Relaxed structures from a DFT study of Zn(C2H5)(acac) adsorbed on Mo(110)

They can include metastable forms and reference structures, such as a clean host or a free molecule. Learned potentials proposed many of the starting structures, and made any amorphous part.

A slab (C7H12Mo100O2Zn), relaxed in rev-vdW-DF2 with the first 50 atoms held:
122
Lattice="13.6343 0 0 -4.5448 12.8545 0 0 0 25" pbc="T T F"
Mo 0 0 6
Mo 2.727 0 6
Mo 5.454 0 6
Mo 8.181 0 6
Mo 10.907 0 6
Mo -0.909 2.571 6
Mo 1.818 2.571 6
Mo 4.545 2.571 6
Mo 7.272 2.571 6
Mo 9.998 2.571 6
Mo -1.818 5.142 6
Mo 0.909 5.142 6
Mo 3.636 5.142 6
Mo 6.363 5.142 6
Mo 9.089 5.142 6
Mo -2.727 7.713 6
Mo 0 7.713 6
Mo 2.727 7.713 6
Mo 5.454 7.713 6
Mo 8.181 7.713 6
Mo -3.636 10.284 6
Mo -0.909 10.284 6
Mo 1.818 10.284 6
Mo 4.545 10.284 6
Mo 7.272 10.284 6
Mo 0.909 1.286 8.226
Mo 3.636 1.286 8.226
Mo 6.363 1.286 8.226
Mo 9.089 1.286 8.226
Mo 11.816 1.286 8.226
Mo 0 3.856 8.226
Mo 2.727 3.856 8.226
Mo 5.454 3.856 8.226
Mo 8.181 3.856 8.226
Mo 10.907 3.856 8.226
Mo -0.909 6.427 8.226
Mo 1.818 6.427 8.226
Mo 4.545 6.427 8.226
Mo 7.272 6.427 8.226
Mo 9.999 6.427 8.226
Mo -1.818 8.998 8.226
Mo 0.909 8.998 8.226
Mo 3.636 8.998 8.226
Mo 6.363 8.998 8.226
Mo 9.089 8.998 8.226
Mo -2.727 11.569 8.226
Mo 0 11.569 8.226
Mo 2.727 11.569 8.226
Mo 5.454 11.569 8.226
Mo 8.181 11.569 8.226
Mo 9.999 2.556 10.44
Mo 6.366 5.141 10.448
Mo 0.013 7.715 10.449
Mo 8.187 7.708 10.447
Mo 6.359 12.838 10.435
Mo 0.004 -0.001 10.457
Mo 2.727 0.001 10.452
Mo 5.455 0.003 10.458
Mo 1.804 2.575 10.458
Mo 4.547 2.569 10.45
Mo 7.279 2.576 10.461
Mo 12.709 2.58 10.456
Mo 3.633 5.143 10.456
Mo 9.113 5.128 10.475
Mo 11.815 5.133 10.485
Mo 0.895 5.163 10.467
Mo -2.715 7.7 10.463
Mo 2.733 7.711 10.461
Mo 5.457 7.713 10.453
Mo -0.915 10.281 10.454
Mo 1.815 10.284 10.459
Mo 4.537 10.276 10.46
Mo 7.269 10.285 10.452
Mo 9.995 10.285 10.454
Mo 3.635 12.853 10.458
Mo 0.914 1.258 12.59
Mo 3.64 1.273 12.6
Mo 6.363 1.282 12.601
Mo 9.087 1.267 12.586
Mo 11.798 1.256 12.571
Mo 2.777 3.829 12.566
Mo 8.169 3.845 12.571
Mo 5.457 3.853 12.593
Mo 1.84 6.44 12.623
Mo 4.57 6.431 12.583
Mo 7.256 6.425 12.565
Mo -1.799 9.033 12.576
Mo 0.911 9.027 12.574
Mo 3.647 9.008 12.593
Mo 6.365 9.002 12.591
Mo 9.089 9.027 12.57
Mo -2.726 11.574 12.601
Mo 0.001 11.584 12.599
Mo 2.724 11.571 12.603
Mo 5.456 11.569 12.589
Mo 8.181 11.567 12.602
Mo 10.906 3.831 12.727
Mo 0.077 3.85 12.68
Mo -0.909 6.46 12.716
Mo 9.991 6.463 12.659
H 9.201 6.726 14.519
O 0.232 4.145 14.717
O 10.999 4.261 14.722
C 11.214 5.631 14.668
H 2.31 6.046 14.685
C 0.146 5.509 14.792
Zn 12.444 2.519 14.893
C -1.1 6.181 14.951
C 10.055 6.416 15.235
C 1.389 6.154 15.341
H -1.07 7.158 15.437
H 1.247 7.214 15.579
H 10.375 7.354 15.704
H 7.628 12.36 15.867
H 9.513 5.782 15.953
H 1.71 5.605 16.243
H -4.345 12.853 16.227
C 12.79 0.096 16.565
C 12.341 1.552 16.62
H 11.292 1.641 16.944
H -0.675 2.14 17.317
H 8.173 12.465 17.554

A slab (C7H12Mo100O2Zn), relaxed in rev-vdW-DF2 with the first 50 atoms held:
122
Lattice="13.6343 0 0 -4.5448 12.8545 0 0 0 25" pbc="T T F"
Mo 0 0 6
Mo 2.727 0 6
Mo 5.454 0 6
Mo 8.181 0 6
Mo 10.907 0 6
Mo -0.909 2.571 6
Mo 1.818 2.571 6
Mo 4.545 2.571 6
Mo 7.272 2.571 6
Mo 9.998 2.571 6
Mo -1.818 5.142 6
Mo 0.909 5.142 6
Mo 3.636 5.142 6
Mo 6.363 5.142 6
Mo 9.089 5.142 6
Mo -2.727 7.713 6
Mo 0 7.713 6
Mo 2.727 7.713 6
Mo 5.454 7.713 6
Mo 8.181 7.713 6
Mo -3.636 10.284 6
Mo -0.909 10.284 6
Mo 1.818 10.284 6
Mo 4.545 10.284 6
Mo 7.272 10.284 6
Mo 0.909 1.286 8.226
Mo 3.636 1.286 8.226
Mo 6.363 1.286 8.226
Mo 9.089 1.286 8.226
Mo 11.816 1.286 8.226
Mo 0 3.856 8.226
Mo 2.727 3.856 8.226
Mo 5.454 3.856 8.226
Mo 8.181 3.856 8.226
Mo 10.907 3.856 8.226
Mo -0.909 6.427 8.226
Mo 1.818 6.427 8.226
Mo 4.545 6.427 8.226
Mo 7.272 6.427 8.226
Mo 9.999 6.427 8.226
Mo -1.818 8.998 8.226
Mo 0.909 8.998 8.226
Mo 3.636 8.998 8.226
Mo 6.363 8.998 8.226
Mo 9.089 8.998 8.226
Mo -2.727 11.569 8.226
Mo 0 11.569 8.226
Mo 2.727 11.569 8.226
Mo 5.454 11.569 8.226
Mo 8.181 11.569 8.226
Mo 7.268 2.555 10.435
Mo 6.364 5.127 10.441
Mo 2.73 7.712 10.448
Mo -3.623 10.285 10.449
Mo 4.551 10.279 10.447
Mo 2.724 0 10.46
Mo 8.178 0.002 10.452
Mo 10.904 0.002 10.454
Mo -0.908 2.571 10.452
Mo 1.819 2.574 10.458
Mo 4.544 2.569 10.458
Mo 10.003 2.57 10.457
Mo 0.911 5.14 10.45
Mo 3.644 5.147 10.461
Mo 11.802 5.146 10.458
Mo 9.074 5.151 10.457
Mo -0.003 7.714 10.456
Mo 5.477 7.699 10.474
Mo 8.18 7.704 10.485
Mo 10.894 7.734 10.467
Mo -0.903 10.282 10.461
Mo 1.821 10.284 10.453
Mo 7.283 10.271 10.463
Mo 0.901 12.847 10.461
Mo 9.084 12.852 10.454
Mo 0.91 1.3 12.599
Mo 3.633 1.288 12.603
Mo 6.364 1.285 12.59
Mo 9.089 1.284 12.602
Mo 11.817 1.291 12.601
Mo 0.005 3.844 12.6
Mo 5.45 3.837 12.586
Mo 8.163 3.826 12.572
Mo 10.913 3.829 12.588
Mo 2.727 3.853 12.601
Mo -0.858 6.4 12.566
Mo 1.821 6.424 12.593
Mo 4.533 6.416 12.571
Mo -1.796 9.01 12.624
Mo 0.933 9.002 12.583
Mo 3.62 8.996 12.565
Mo -2.724 11.597 12.574
Mo 0.011 11.579 12.593
Mo 2.729 11.573 12.591
Mo 5.453 11.598 12.57
Mo 8.199 11.604 12.576
Mo 7.269 6.404 12.724
Mo 10.075 6.421 12.681
Mo 6.355 9.035 12.659
Mo 9.089 9.03 12.716
H 5.562 9.301 14.518
O 10.225 6.714 14.72
O 7.356 6.832 14.722
C 7.574 8.203 14.668
H -1.329 8.61 14.688
C 10.14 8.079 14.793
Zn 8.788 5.109 14.893
C 8.895 8.752 14.95
C 6.415 8.989 15.234
C -2.251 8.723 15.342
H 8.925 9.729 15.436
H -2.391 9.785 15.576
H 6.736 9.926 15.705
H 8.881 2.068 15.772
H 5.871 8.354 15.95
H -1.934 8.177 16.247
H 10.418 2.774 16.285
C 9.347 2.713 16.536
C 8.691 4.089 16.59
H 7.62 4.017 16.834
H 9.168 4.735 17.346
H 9.265 2.186 17.503

A slab (C7H12Mo100O2Zn), relaxed in rev-vdW-DF2 with the first 50 atoms held:
122
Lattice="13.6343 0 0 -4.5448 12.8545 0 0 0 25" pbc="T T F"
Mo 0 0 6
Mo 2.727 0 6
Mo 5.454 0 6
Mo 8.181 0 6
Mo 10.907 0 6
Mo -0.909 2.571 6
Mo 1.818 2.571 6
Mo 4.545 2.571 6
Mo 7.272 2.571 6
Mo 9.998 2.571 6
Mo -1.818 5.142 6
Mo 0.909 5.142 6
Mo 3.636 5.142 6
Mo 6.363 5.142 6
Mo 9.089 5.142 6
Mo -2.727 7.713 6
Mo 0 7.713 6
Mo 2.727 7.713 6
Mo 5.454 7.713 6
Mo 8.181 7.713 6
Mo -3.636 10.284 6
Mo -0.909 10.284 6
Mo 1.818 10.284 6
Mo 4.545 10.284 6
Mo 7.272 10.284 6
Mo 0.909 1.286 8.226
Mo 3.636 1.286 8.226
Mo 6.363 1.286 8.226
Mo 9.089 1.286 8.226
Mo 11.816 1.286 8.226
Mo 0 3.856 8.226
Mo 2.727 3.856 8.226
Mo 5.454 3.856 8.226
Mo 8.181 3.856 8.226
Mo 10.907 3.856 8.226
Mo -0.909 6.427 8.226
Mo 1.818 6.427 8.226
Mo 4.545 6.427 8.226
Mo 7.272 6.427 8.226
Mo 9.999 6.427 8.226
Mo -1.818 8.998 8.226
Mo 0.909 8.998 8.226
Mo 3.636 8.998 8.226
Mo 6.363 8.998 8.226
Mo 9.089 8.998 8.226
Mo -2.727 11.569 8.226
Mo 0 11.569 8.226
Mo 2.727 11.569 8.226
Mo 5.454 11.569 8.226
Mo 8.181 11.569 8.226
Mo 5.451 0 10.448
Mo 1.816 2.587 10.441
Mo 0.913 5.157 10.435
Mo -0.915 10.288 10.446
Mo 7.258 10.282 10.449
Mo 0.001 0.009 10.485
Mo 2.703 0.014 10.475
Mo 8.184 -0.001 10.456
Mo -0.893 2.562 10.458
Mo 4.537 2.566 10.462
Mo 7.27 2.573 10.45
Mo 10.013 2.566 10.459
Mo 3.637 5.144 10.459
Mo 6.362 5.139 10.458
Mo 9.089 5.141 10.452
Mo 11.811 5.143 10.457
Mo -2.723 7.711 10.453
Mo 0.003 7.711 10.451
Mo 2.734 7.72 10.461
Mo 5.457 7.712 10.46
Mo 8.186 7.715 10.454
Mo 1.815 10.284 10.453
Mo 4.539 10.285 10.461
Mo 9.987 10.296 10.462
Mo 6.376 12.833 10.467
Mo 3.647 1.296 12.571
Mo 6.36 1.289 12.593
Mo 9.04 1.312 12.566
Mo 0.015 3.887 12.574
Mo 2.729 3.876 12.587
Mo 5.454 3.86 12.6
Mo 8.178 3.869 12.6
Mo 10.904 3.884 12.594
Mo -0.91 6.431 12.598
Mo 1.817 6.426 12.589
Mo 4.548 6.425 12.604
Mo 7.271 6.413 12.598
Mo 9.999 6.422 12.601
Mo -1.817 8.969 12.569
Mo 0.907 8.994 12.59
Mo 3.625 8.988 12.593
Mo 6.36 8.969 12.574
Mo 9.071 8.963 12.575
Mo 0.016 11.571 12.565
Mo 2.703 11.566 12.583
Mo 5.432 11.557 12.623
Mo 0.912 1.308 12.726
Mo 11.739 1.291 12.683
Mo -2.719 11.529 12.657
Mo 8.18 11.536 12.716
H -1.927 11.258 14.517
O 0.825 0.87 14.711
O 11.586 0.996 14.722
H 4.966 11.954 14.689
C -3.938 12.356 14.665
C 7.13 12.486 14.797
Zn -0.654 2.631 14.887
C 8.374 11.812 14.952
C -2.78 11.569 15.233
C 5.886 11.842 15.345
H 8.342 10.834 15.436
H 6.026 10.781 15.58
H -3.102 10.632 15.703
H 1.59 4.513 16.029
H -2.237 12.204 15.95
H 5.567 12.389 16.249
H 1.872 2.872 16.634
C -0.235 3.469 16.633
H -0.848 4.377 16.726
C 1.255 3.773 16.773
H -0.577 2.748 17.393
H 1.492 4.184 17.771

A slab (C7H12Mo100O2Zn), relaxed in rev-vdW-DF2 with the first 50 atoms held:
122
Lattice="13.6343 0 0 -4.5448 12.8545 0 0 0 25" pbc="T T F"
Mo 0 0 6
Mo 2.727 0 6
Mo 5.454 0 6
Mo 8.181 0 6
Mo 10.907 0 6
Mo -0.909 2.571 6
Mo 1.818 2.571 6
Mo 4.545 2.571 6
Mo 7.272 2.571 6
Mo 9.998 2.571 6
Mo -1.818 5.142 6
Mo 0.909 5.142 6
Mo 3.636 5.142 6
Mo 6.363 5.142 6
Mo 9.089 5.142 6
Mo -2.727 7.713 6
Mo 0 7.713 6
Mo 2.727 7.713 6
Mo 5.454 7.713 6
Mo 8.181 7.713 6
Mo -3.636 10.284 6
Mo -0.909 10.284 6
Mo 1.818 10.284 6
Mo 4.545 10.284 6
Mo 7.272 10.284 6
Mo 0.909 1.286 8.226
Mo 3.636 1.286 8.226
Mo 6.363 1.286 8.226
Mo 9.089 1.286 8.226
Mo 11.816 1.286 8.226
Mo 0 3.856 8.226
Mo 2.727 3.856 8.226
Mo 5.454 3.856 8.226
Mo 8.181 3.856 8.226
Mo 10.907 3.856 8.226
Mo -0.909 6.427 8.226
Mo 1.818 6.427 8.226
Mo 4.545 6.427 8.226
Mo 7.272 6.427 8.226
Mo 9.999 6.427 8.226
Mo -1.818 8.998 8.226
Mo 0.909 8.998 8.226
Mo 3.636 8.998 8.226
Mo 6.363 8.998 8.226
Mo 9.089 8.998 8.226
Mo -2.727 11.569 8.226
Mo 0 11.569 8.226
Mo 2.727 11.569 8.226
Mo 5.454 11.569 8.226
Mo 8.181 11.569 8.226
Mo 1.812 2.575 10.446
Mo 9.985 2.569 10.449
Mo 3.633 5.142 10.448
Mo -0.002 7.728 10.441
Mo -0.904 10.299 10.435
Mo 5.461 0.007 10.461
Mo 8.184 -0.001 10.46
Mo 10.913 0.002 10.454
Mo 4.542 2.571 10.453
Mo 7.266 2.573 10.461
Mo 12.714 2.583 10.462
Mo 6.366 5.141 10.456
Mo 9.103 5.12 10.467
Mo -1.817 5.151 10.486
Mo 0.885 5.156 10.475
Mo -2.711 7.704 10.458
Mo 2.719 7.707 10.462
Mo 5.452 7.714 10.45
Mo 8.195 7.708 10.459
Mo 1.819 10.286 10.459
Mo 4.544 10.281 10.458
Mo 7.271 10.283 10.452
Mo 9.994 10.284 10.457
Mo -4.541 12.853 10.453
Mo -1.815 12.853 10.451
Mo 0.91 1.256 12.569
Mo 3.634 1.281 12.59
Mo 6.352 1.276 12.593
Mo 9.087 1.256 12.574
Mo 11.797 1.25 12.575
Mo 8.159 3.844 12.623
Mo 2.743 3.858 12.565
Mo 5.429 3.853 12.583
Mo 1.829 6.438 12.571
Mo 4.542 6.431 12.593
Mo 7.222 6.454 12.567
Mo -1.802 9.029 12.575
Mo 0.911 9.018 12.587
Mo 3.636 9.001 12.6
Mo 6.36 9.011 12.6
Mo 9.087 9.026 12.594
Mo -2.728 11.573 12.598
Mo -0.001 11.568 12.59
Mo 2.73 11.567 12.604
Mo 5.453 11.554 12.598
Mo 8.181 11.564 12.601
Mo 0.008 3.816 12.657
Mo 10.907 3.822 12.716
Mo -0.906 6.449 12.726
Mo 9.921 6.433 12.683
H 0.798 3.547 14.518
H 7.69 4.238 14.687
C -1.214 4.641 14.665
O -0.995 6.01 14.711
O 9.766 6.137 14.721
C 9.854 4.772 14.796
Zn -2.475 7.776 14.887
C 11.098 4.098 14.952
C -0.056 3.855 15.233
C 8.61 4.128 15.343
H 11.066 3.12 15.435
H 8.751 3.067 15.58
H -0.378 2.916 15.7
H 0.484 4.488 15.954
H -0.168 9.538 16.081
H 8.289 4.676 16.247
C -2.065 8.603 16.64
H 0.004 7.893 16.716
H -2.632 9.543 16.708
C -0.566 8.828 16.824
H -2.469 7.907 17.394
H -0.339 9.239 17.823

A slab (C7H12Mo100O2Zn), relaxed in rev-vdW-DF2 with the first 50 atoms held:
122
Lattice="13.6343 0 0 -4.5448 12.8545 0 0 0 25" pbc="T T F"
Mo 0 0 6
Mo 2.727 0 6
Mo 5.454 0 6
Mo 8.181 0 6
Mo 10.907 0 6
Mo -0.909 2.571 6
Mo 1.818 2.571 6
Mo 4.545 2.571 6
Mo 7.272 2.571 6
Mo 9.998 2.571 6
Mo -1.818 5.142 6
Mo 0.909 5.142 6
Mo 3.636 5.142 6
Mo 6.363 5.142 6
Mo 9.089 5.142 6
Mo -2.727 7.713 6
Mo 0 7.713 6
Mo 2.727 7.713 6
Mo 5.454 7.713 6
Mo 8.181 7.713 6
Mo -3.636 10.284 6
Mo -0.909 10.284 6
Mo 1.818 10.284 6
Mo 4.545 10.284 6
Mo 7.272 10.284 6
Mo 0.909 1.286 8.226
Mo 3.636 1.286 8.226
Mo 6.363 1.286 8.226
Mo 9.089 1.286 8.226
Mo 11.816 1.286 8.226
Mo 0 3.856 8.226
Mo 2.727 3.856 8.226
Mo 5.454 3.856 8.226
Mo 8.181 3.856 8.226
Mo 10.907 3.856 8.226
Mo -0.909 6.427 8.226
Mo 1.818 6.427 8.226
Mo 4.545 6.427 8.226
Mo 7.272 6.427 8.226
Mo 9.999 6.427 8.226
Mo -1.818 8.998 8.226
Mo 0.909 8.998 8.226
Mo 3.636 8.998 8.226
Mo 6.363 8.998 8.226
Mo 9.089 8.998 8.226
Mo -2.727 11.569 8.226
Mo 0 11.569 8.226
Mo 2.727 11.569 8.226
Mo 5.454 11.569 8.226
Mo 8.181 11.569 8.226
Mo 2.74 0.004 10.43
Mo 10.909 0.006 10.439
Mo 0.909 5.139 10.449
Mo 3.632 5.132 10.446
Mo -0.006 7.71 10.45
Mo 2.722 7.711 10.443
Mo 5.458 7.717 10.449
Mo 8.184 7.688 10.446
Mo -0.896 10.306 10.428
Mo 1.829 10.279 10.447
Mo 4.541 10.295 10.441
Mo 7.289 10.289 10.447
Mo 5.464 0.003 10.462
Mo 8.182 0.002 10.456
Mo 1.813 2.562 10.459
Mo 4.544 2.57 10.459
Mo 7.275 2.573 10.463
Mo 9.999 2.574 10.456
Mo 12.724 2.567 10.455
Mo 6.365 5.131 10.455
Mo 9.09 5.132 10.453
Mo 11.808 5.146 10.47
Mo 10.888 7.714 10.502
Mo 10 10.267 10.507
Mo -4.528 12.84 10.482
Mo 0.907 1.294 12.596
Mo 3.628 1.28 12.579
Mo 6.369 1.3 12.598
Mo 9.095 1.285 12.589
Mo 11.822 1.289 12.588
Mo 0.008 3.849 12.596
Mo 5.455 3.841 12.608
Mo 2.74 3.863 12.588
Mo 8.196 3.867 12.593
Mo 10.908 3.866 12.599
Mo -0.847 6.382 12.607
Mo 1.83 6.431 12.602
Mo 4.532 6.395 12.594
Mo 7.243 6.403 12.58
Mo 0.934 8.995 12.587
Mo 3.631 8.989 12.612
Mo 6.337 8.97 12.572
Mo 0.023 11.586 12.562
Mo 2.734 11.564 12.595
Mo 5.452 11.561 12.584
Mo 8.101 11.572 12.624
Mo 10.038 6.443 12.675
Mo -1.68 9.007 12.656
Mo 8.975 8.959 12.72
Mo -2.679 11.547 12.703
O 8.936 10.489 14.214
O 9.971 7.919 14.268
C -2.461 8.524 14.691
C -3.461 10.97 14.712
Zn 5.119 7.912 14.808
C -2.417 9.963 14.83
H -1.529 6.653 15.262
H -1.546 10.305 15.397
H -4.316 12.768 15.542
C -1.682 7.673 15.664
C -3.623 11.965 15.835
H -0.697 8.111 15.874
H -2.655 12.419 16.087
H -2.242 7.572 16.612
H -4.024 11.467 16.737
H 2.794 7.479 16.829
C 4.951 7.864 16.781
H 3.217 9.198 16.907
H 5.259 6.858 17.108
C 3.528 8.194 17.234
H 5.683 8.582 17.182
H 3.435 8.167 18.334

A slab (C7H12Mo100O2Zn), relaxed in rev-vdW-DF2 with the first 50 atoms held:
122
Lattice="13.6343 0 0 -4.5448 12.8545 0 0 0 25" pbc="T T F"
Mo 0 0 6
Mo 2.727 0 6
Mo 5.454 0 6
Mo 8.181 0 6
Mo 10.907 0 6
Mo -0.909 2.571 6
Mo 1.818 2.571 6
Mo 4.545 2.571 6
Mo 7.272 2.571 6
Mo 9.998 2.571 6
Mo -1.818 5.142 6
Mo 0.909 5.142 6
Mo 3.636 5.142 6
Mo 6.363 5.142 6
Mo 9.089 5.142 6
Mo -2.727 7.713 6
Mo 0 7.713 6
Mo 2.727 7.713 6
Mo 5.454 7.713 6
Mo 8.181 7.713 6
Mo -3.636 10.284 6
Mo -0.909 10.284 6
Mo 1.818 10.284 6
Mo 4.545 10.284 6
Mo 7.272 10.284 6
Mo 0.909 1.286 8.226
Mo 3.636 1.286 8.226
Mo 6.363 1.286 8.226
Mo 9.089 1.286 8.226
Mo 11.816 1.286 8.226
Mo 0 3.856 8.226
Mo 2.727 3.856 8.226
Mo 5.454 3.856 8.226
Mo 8.181 3.856 8.226
Mo 10.907 3.856 8.226
Mo -0.909 6.427 8.226
Mo 1.818 6.427 8.226
Mo 4.545 6.427 8.226
Mo 7.272 6.427 8.226
Mo 9.999 6.427 8.226
Mo -1.818 8.998 8.226
Mo 0.909 8.998 8.226
Mo 3.636 8.998 8.226
Mo 6.363 8.998 8.226
Mo 9.089 8.998 8.226
Mo -2.727 11.569 8.226
Mo 0 11.569 8.226
Mo 2.727 11.569 8.226
Mo 5.454 11.569 8.226
Mo 8.181 11.569 8.226
Mo 2.729 0.005 10.44
Mo 8.194 0.004 10.43
Mo 6.362 5.139 10.448
Mo 9.086 5.131 10.446
Mo -2.725 7.718 10.449
Mo 0.006 7.687 10.442
Mo 5.448 7.71 10.45
Mo 8.177 7.711 10.446
Mo -0.893 10.288 10.447
Mo 4.558 10.305 10.428
Mo 7.283 10.278 10.448
Mo 9.992 10.297 10.438
Mo 0.001 0.002 10.456
Mo 10.917 0.003 10.462
Mo -0.906 2.573 10.464
Mo 1.818 2.573 10.456
Mo 4.543 2.567 10.455
Mo 7.267 2.562 10.459
Mo 9.998 2.57 10.458
Mo 0.911 5.13 10.452
Mo 3.629 5.146 10.469
Mo 11.817 5.132 10.457
Mo 2.708 7.714 10.502
Mo 1.82 10.267 10.509
Mo 0.925 12.84 10.482
Mo 0.913 1.284 12.589
Mo 3.641 1.289 12.589
Mo 6.36 1.293 12.597
Mo 9.082 1.28 12.578
Mo 11.822 1.3 12.598
Mo 5.462 3.848 12.596
Mo 10.907 3.847 12.609
Mo 0.017 3.866 12.594
Mo 2.727 3.864 12.599
Mo 8.196 3.863 12.587
Mo -0.935 6.399 12.57
Mo 4.606 6.381 12.607
Mo 7.282 6.432 12.604
Mo 9.984 6.401 12.604
Mo -1.842 8.975 12.558
Mo 6.385 8.994 12.586
Mo 9.089 8.976 12.626
Mo -2.732 11.563 12.582
Mo -0.079 11.57 12.627
Mo 5.478 11.584 12.563
Mo 8.189 11.559 12.595
Mo 1.86 6.44 12.675
Mo 0.792 8.96 12.715
Mo 3.771 9.008 12.662
Mo 2.774 11.549 12.703
O 0.723 10.477 14.227
O 1.79 7.921 14.259
C 2.984 8.532 14.694
C 1.963 10.971 14.705
Zn 10.6 7.926 14.811
C 3.018 9.974 14.822
H 3.914 6.669 15.292
H 3.883 10.323 15.393
H 1.106 12.767 15.542
C 3.751 7.69 15.684
C 1.8 11.964 15.832
H 4.73 8.133 15.906
H 2.768 12.42 16.084
H -0.347 7.302 16.261
H -0.562 9.055 16.339
H 3.176 7.597 16.624
C -2.409 7.923 16.694
H 1.401 11.461 16.732
C -0.892 8.104 16.785
H 10.904 6.967 17.137
H -2.946 8.729 17.218
H -0.55 8.098 17.836
